Relaxed structures from a DFT study of CH3NH adsorbed on Si-terminated tetragonal WSi2(112)

They can include metastable forms and reference structures, such as a clean host or a free molecule. Learned potentials proposed many of the starting structures, and made any amorphous part.

A slab (CH4NSi60W24), relaxed in rev-vdW-DF2 with the first 48 atoms held:
90
Lattice="12.8777 0 0 -3.2607 9.6582 0 0 0 25" pbc="T T F"
Si 3.079 3.092 6
Si 9.518 3.092 6
Si -0.154 6.311 6
Si 6.285 6.311 6
Si 3.051 9.531 6
Si 9.49 9.531 6
Si 5.51 2.3 6.67
Si 11.949 2.3 6.67
Si 2.276 5.519 6.67
Si 8.715 5.519 6.67
Si -0.957 8.739 6.67
Si 5.482 8.739 6.67
W 1.479 1.485 7.322
W 7.918 1.485 7.322
W 4.685 4.705 7.322
W 11.124 4.705 7.322
W 1.451 7.924 7.322
W 7.89 7.924 7.322
Si 3.887 0.671 7.973
Si 10.326 0.671 7.973
Si 0.654 3.89 7.973
Si 7.093 3.89 7.973
Si 3.86 7.109 7.973
Si 10.299 7.109 7.973
Si 3.085 3.098 8.643
Si 9.524 3.098 8.643
Si -0.148 6.317 8.643
Si 6.29 6.317 8.643
Si 3.057 9.537 8.643
Si 9.496 9.537 8.643
W 5.493 2.283 9.294
W 11.932 2.283 9.294
W 2.26 5.503 9.294
W 8.699 5.503 9.294
W -0.973 8.722 9.294
W 5.465 8.722 9.294
Si 1.462 1.468 9.946
Si 7.901 1.468 9.946
Si 4.668 4.688 9.946
Si 11.107 4.688 9.946
Si 1.435 7.907 9.946
Si 7.874 7.907 9.946
Si 3.893 0.676 10.616
Si 10.332 0.676 10.616
Si 0.66 3.896 10.616
Si 7.099 3.896 10.616
Si 3.866 7.115 10.616
Si 10.304 7.115 10.616
W 3.077 3.088 11.268
W 9.522 3.087 11.262
W -0.154 6.311 11.269
W 6.279 6.314 11.264
W 3.048 9.528 11.265
W 9.49 9.529 11.27
Si 5.511 2.297 11.868
Si 11.94 2.301 11.879
Si 2.272 5.518 11.878
Si 8.716 5.521 11.875
Si -0.964 8.74 11.877
Si 5.476 8.741 11.875
Si 1.462 1.454 12.758
Si 7.891 1.458 12.805
Si 4.672 4.667 12.774
Si 11.104 4.676 12.771
Si 1.443 7.895 12.761
Si 7.869 7.895 12.765
W 3.923 0.711 13.186
W 10.354 0.7 13.175
W 0.683 3.921 13.176
W 7.119 3.915 13.168
W 3.89 7.138 13.177
W 10.327 7.142 13.183
Si 3.076 3.042 13.879
Si 9.518 3.056 13.878
Si -0.145 6.266 13.884
Si 6.283 6.272 13.879
Si 3.05 9.508 13.873
Si 9.494 9.49 13.885
Si -0.743 2.22 14.381
Si 2.494 5.416 14.38
Si 8.834 5.471 14.366
Si -0.744 8.656 14.365
Si 5.614 8.704 14.378
Si 5.66 2.3 14.512
N 5.617 2.333 16.227
H 4.174 0.851 16.549
H 6.233 3.005 16.683
C 4.845 1.496 17.135
H 5.494 0.844 17.744
H 4.223 2.103 17.813

A slab (CH4NSi60W24), relaxed in rev-vdW-DF2 with the first 48 atoms held:
90
Lattice="12.8777 0 0 -3.2607 9.6582 0 0 0 25" pbc="T T F"
Si 3.079 3.092 6
Si 9.518 3.092 6
Si -0.154 6.311 6
Si 6.285 6.311 6
Si 3.051 9.531 6
Si 9.49 9.531 6
Si 5.51 2.3 6.67
Si 11.949 2.3 6.67
Si 2.276 5.519 6.67
Si 8.715 5.519 6.67
Si -0.957 8.739 6.67
Si 5.482 8.739 6.67
W 1.479 1.485 7.322
W 7.918 1.485 7.322
W 4.685 4.705 7.322
W 11.124 4.705 7.322
W 1.451 7.924 7.322
W 7.89 7.924 7.322
Si 3.887 0.671 7.973
Si 10.326 0.671 7.973
Si 0.654 3.89 7.973
Si 7.093 3.89 7.973
Si 3.86 7.109 7.973
Si 10.299 7.109 7.973
Si 3.085 3.098 8.643
Si 9.524 3.098 8.643
Si -0.148 6.317 8.643
Si 6.29 6.317 8.643
Si 3.057 9.537 8.643
Si 9.496 9.537 8.643
W 5.493 2.283 9.294
W 11.932 2.283 9.294
W 2.26 5.503 9.294
W 8.699 5.503 9.294
W -0.973 8.722 9.294
W 5.465 8.722 9.294
Si 1.462 1.468 9.946
Si 7.901 1.468 9.946
Si 4.668 4.688 9.946
Si 11.107 4.688 9.946
Si 1.435 7.907 9.946
Si 7.874 7.907 9.946
Si 3.893 0.676 10.616
Si 10.332 0.676 10.616
Si 0.66 3.896 10.616
Si 7.099 3.896 10.616
Si 3.866 7.115 10.616
Si 10.304 7.115 10.616
W 3.083 3.087 11.262
W 9.516 3.088 11.268
W -0.16 6.314 11.265
W 6.285 6.311 11.269
W 3.051 9.529 11.27
W 9.487 9.528 11.265
Si 5.501 2.301 11.879
Si 11.949 2.298 11.869
Si 2.277 5.521 11.875
Si 8.71 5.518 11.878
Si -0.963 8.741 11.875
Si 5.475 8.74 11.877
Si 1.453 1.457 12.803
Si 7.901 1.454 12.758
Si 4.665 4.675 12.771
Si 11.111 4.667 12.773
Si 1.43 7.895 12.763
Si 7.882 7.895 12.761
W 3.915 0.7 13.175
W 10.361 0.71 13.185
W 0.68 3.915 13.168
W 7.122 3.921 13.175
W 3.888 7.142 13.183
W 10.329 7.139 13.178
Si 9.515 3.039 13.881
Si 3.079 3.056 13.878
Si -0.155 6.271 13.879
Si 6.294 6.266 13.884
Si 3.055 9.49 13.885
Si 9.49 9.507 13.871
Si 5.697 2.22 14.381
Si 8.938 5.411 14.379
Si 2.397 5.47 14.366
Si -0.82 8.699 14.378
Si 5.695 8.655 14.366
Si -0.766 2.288 14.513
N 12.072 2.319 16.228
H 10.711 0.762 16.552
H -0.222 3.021 16.681
C 11.305 1.48 17.137
H 11.962 0.906 17.812
H 10.607 2.074 17.75

A slab (CH4NSi60W24), relaxed in rev-vdW-DF2 with the first 48 atoms held:
90
Lattice="12.8777 0 0 -3.2607 9.6582 0 0 0 25" pbc="T T F"
Si 3.079 3.092 6
Si 9.518 3.092 6
Si -0.154 6.311 6
Si 6.285 6.311 6
Si 3.051 9.531 6
Si 9.49 9.531 6
Si 5.51 2.3 6.67
Si 11.949 2.3 6.67
Si 2.276 5.519 6.67
Si 8.715 5.519 6.67
Si -0.957 8.739 6.67
Si 5.482 8.739 6.67
W 1.479 1.485 7.322
W 7.918 1.485 7.322
W 4.685 4.705 7.322
W 11.124 4.705 7.322
W 1.451 7.924 7.322
W 7.89 7.924 7.322
Si 3.887 0.671 7.973
Si 10.326 0.671 7.973
Si 0.654 3.89 7.973
Si 7.093 3.89 7.973
Si 3.86 7.109 7.973
Si 10.299 7.109 7.973
Si 3.085 3.098 8.643
Si 9.524 3.098 8.643
Si -0.148 6.317 8.643
Si 6.29 6.317 8.643
Si 3.057 9.537 8.643
Si 9.496 9.537 8.643
W 5.493 2.283 9.294
W 11.932 2.283 9.294
W 2.26 5.503 9.294
W 8.699 5.503 9.294
W -0.973 8.722 9.294
W 5.465 8.722 9.294
Si 1.462 1.468 9.946
Si 7.901 1.468 9.946
Si 4.668 4.688 9.946
Si 11.107 4.688 9.946
Si 1.435 7.907 9.946
Si 7.874 7.907 9.946
Si 3.893 0.676 10.616
Si 10.332 0.676 10.616
Si 0.66 3.896 10.616
Si 7.099 3.896 10.616
Si 3.866 7.115 10.616
Si 10.304 7.115 10.616
W 3.086 3.091 11.301
W 9.503 3.094 11.277
W -0.158 6.313 11.274
W 6.284 6.3 11.278
W 3.047 9.528 11.274
W 9.485 9.53 11.27
Si 5.542 2.277 11.845
Si 11.939 2.302 11.883
Si 2.274 5.516 11.889
Si 8.705 5.509 11.898
Si -0.964 8.731 11.877
Si 5.478 8.743 11.888
Si 1.431 1.458 12.73
Si 4.656 4.712 12.746
Si 1.418 7.911 12.746
Si 7.881 1.469 12.8
Si 11.088 4.699 12.765
Si 7.865 7.919 12.757
W 3.914 0.686 13.171
W 10.362 0.701 13.179
W 0.679 3.929 13.181
W 7.133 3.923 13.224
W 3.898 7.145 13.181
W 10.335 7.149 13.172
Si 2.936 3.081 13.917
Si 9.514 3.115 13.876
Si -0.21 6.325 13.891
Si 6.267 6.351 13.874
Si 3.007 9.546 13.894
Si 9.455 9.544 13.891
Si 5.191 2.609 14.257
Si 11.896 2.467 14.404
Si 2.147 5.798 14.396
Si 8.659 5.768 14.436
Si -1.037 8.935 14.38
Si 5.406 8.93 14.409
N 6.388 3.211 15.428
H 7.062 2.5 15.73
H 5.26 4.827 16.185
C 6.055 4.146 16.521
H 6.94 4.745 16.788
H 5.702 3.597 17.408

A slab (CH4NSi60W24), relaxed in rev-vdW-DF2 with the first 48 atoms held:
90
Lattice="12.8777 0 0 -3.2607 9.6582 0 0 0 25" pbc="T T F"
Si 3.079 3.092 6
Si 9.518 3.092 6
Si -0.154 6.311 6
Si 6.285 6.311 6
Si 3.051 9.531 6
Si 9.49 9.531 6
Si 5.51 2.3 6.67
Si 11.949 2.3 6.67
Si 2.276 5.519 6.67
Si 8.715 5.519 6.67
Si -0.957 8.739 6.67
Si 5.482 8.739 6.67
W 1.479 1.485 7.322
W 7.918 1.485 7.322
W 4.685 4.705 7.322
W 11.124 4.705 7.322
W 1.451 7.924 7.322
W 7.89 7.924 7.322
Si 3.887 0.671 7.973
Si 10.326 0.671 7.973
Si 0.654 3.89 7.973
Si 7.093 3.89 7.973
Si 3.86 7.109 7.973
Si 10.299 7.109 7.973
Si 3.085 3.098 8.643
Si 9.524 3.098 8.643
Si -0.148 6.317 8.643
Si 6.29 6.317 8.643
Si 3.057 9.537 8.643
Si 9.496 9.537 8.643
W 5.493 2.283 9.294
W 11.932 2.283 9.294
W 2.26 5.503 9.294
W 8.699 5.503 9.294
W -0.973 8.722 9.294
W 5.465 8.722 9.294
Si 1.462 1.468 9.946
Si 7.901 1.468 9.946
Si 4.668 4.688 9.946
Si 11.107 4.688 9.946
Si 1.435 7.907 9.946
Si 7.874 7.907 9.946
Si 3.893 0.676 10.616
Si 10.332 0.676 10.616
Si 0.66 3.896 10.616
Si 7.099 3.896 10.616
Si 3.866 7.115 10.616
Si 10.304 7.115 10.616
W 3.075 3.089 11.263
W 9.517 3.09 11.27
W -0.156 6.308 11.266
W 6.288 6.306 11.263
W 3.046 9.533 11.266
W 9.491 9.531 11.269
Si 5.504 2.302 11.875
Si 11.941 2.301 11.877
Si 2.278 5.518 11.869
Si 8.707 5.52 11.878
Si -0.962 8.738 11.878
Si 5.483 8.74 11.875
Si 1.471 1.455 12.759
Si 7.897 1.457 12.765
Si 4.657 4.676 12.804
Si 11.107 4.672 12.758
Si 1.438 7.885 12.773
Si 7.871 7.895 12.771
W 3.918 0.7 13.177
W 10.356 0.704 13.183
W 0.69 3.931 13.187
W 7.121 3.92 13.175
W 3.885 7.134 13.17
W 10.328 7.141 13.175
Si 3.077 3.068 13.87
Si 9.523 3.051 13.886
Si -0.158 6.257 13.878
Si 6.285 6.275 13.879
Si 3.05 9.492 13.88
Si 9.501 9.484 13.884
Si -0.704 2.211 14.367
Si 5.639 2.268 14.378
Si 8.906 5.436 14.38
Si -0.727 8.626 14.378
Si 5.605 8.693 14.365
Si 2.437 5.508 14.514
N 2.347 5.488 16.229
H 3.69 7.051 16.583
H 1.719 4.816 16.67
C 3.051 6.363 17.156
H 3.696 5.793 17.845
H 2.351 6.971 17.754

A slab (CH4NSi60W24), relaxed in rev-vdW-DF2 with the first 48 atoms held:
90
Lattice="12.8777 0 0 -3.2607 9.6582 0 0 0 25" pbc="T T F"
Si 3.079 3.092 6
Si 9.518 3.092 6
Si -0.154 6.311 6
Si 6.285 6.311 6
Si 3.051 9.531 6
Si 9.49 9.531 6
Si 5.51 2.3 6.67
Si 11.949 2.3 6.67
Si 2.276 5.519 6.67
Si 8.715 5.519 6.67
Si -0.957 8.739 6.67
Si 5.482 8.739 6.67
W 1.479 1.485 7.322
W 7.918 1.485 7.322
W 4.685 4.705 7.322
W 11.124 4.705 7.322
W 1.451 7.924 7.322
W 7.89 7.924 7.322
Si 3.887 0.671 7.973
Si 10.326 0.671 7.973
Si 0.654 3.89 7.973
Si 7.093 3.89 7.973
Si 3.86 7.109 7.973
Si 10.299 7.109 7.973
Si 3.085 3.098 8.643
Si 9.524 3.098 8.643
Si -0.148 6.317 8.643
Si 6.29 6.317 8.643
Si 3.057 9.537 8.643
Si 9.496 9.537 8.643
W 5.493 2.283 9.294
W 11.932 2.283 9.294
W 2.26 5.503 9.294
W 8.699 5.503 9.294
W -0.973 8.722 9.294
W 5.465 8.722 9.294
Si 1.462 1.468 9.946
Si 7.901 1.468 9.946
Si 4.668 4.688 9.946
Si 11.107 4.688 9.946
Si 1.435 7.907 9.946
Si 7.874 7.907 9.946
Si 3.893 0.676 10.616
Si 10.332 0.676 10.616
Si 0.66 3.896 10.616
Si 7.099 3.896 10.616
Si 3.866 7.115 10.616
Si 10.304 7.115 10.616
W 3.078 3.086 11.275
W 9.508 3.092 11.279
W -0.157 6.308 11.272
W 6.289 6.297 11.277
W 3.051 9.538 11.292
W 9.487 9.528 11.272
Si 5.491 2.328 11.843
Si 11.945 2.299 11.885
Si 2.282 5.51 11.883
Si 8.705 5.508 11.904
Si -0.966 8.736 11.877
Si 5.48 8.736 11.889
Si 7.919 1.455 12.748
Si 11.121 4.685 12.749
Si 1.426 7.879 12.735
Si 7.891 7.895 12.748
Si 1.461 1.454 12.76
Si 4.667 4.657 12.803
W 3.904 0.697 13.175
W 10.357 0.708 13.185
W 0.687 3.926 13.178
W 7.127 3.928 13.223
W 3.898 7.134 13.179
W 10.335 7.148 13.174
Si 3.089 3.053 13.895
Si 9.561 3.066 13.879
Si -0.142 6.276 13.892
Si 6.313 6.281 13.868
Si 3.051 9.402 13.9
Si 9.501 9.485 13.891
Si 5.8 2.003 14.27
Si -0.692 2.199 14.398
Si 9.001 5.431 14.449
Si 2.443 5.46 14.399
Si 5.757 8.606 14.404
Si -0.766 8.66 14.377
N 6.536 3.118 15.452
H 7.394 2.733 15.863
H 4.921 4.379 15.954
C 5.817 3.957 16.43
H 6.466 4.782 16.758
H 5.51 3.363 17.305
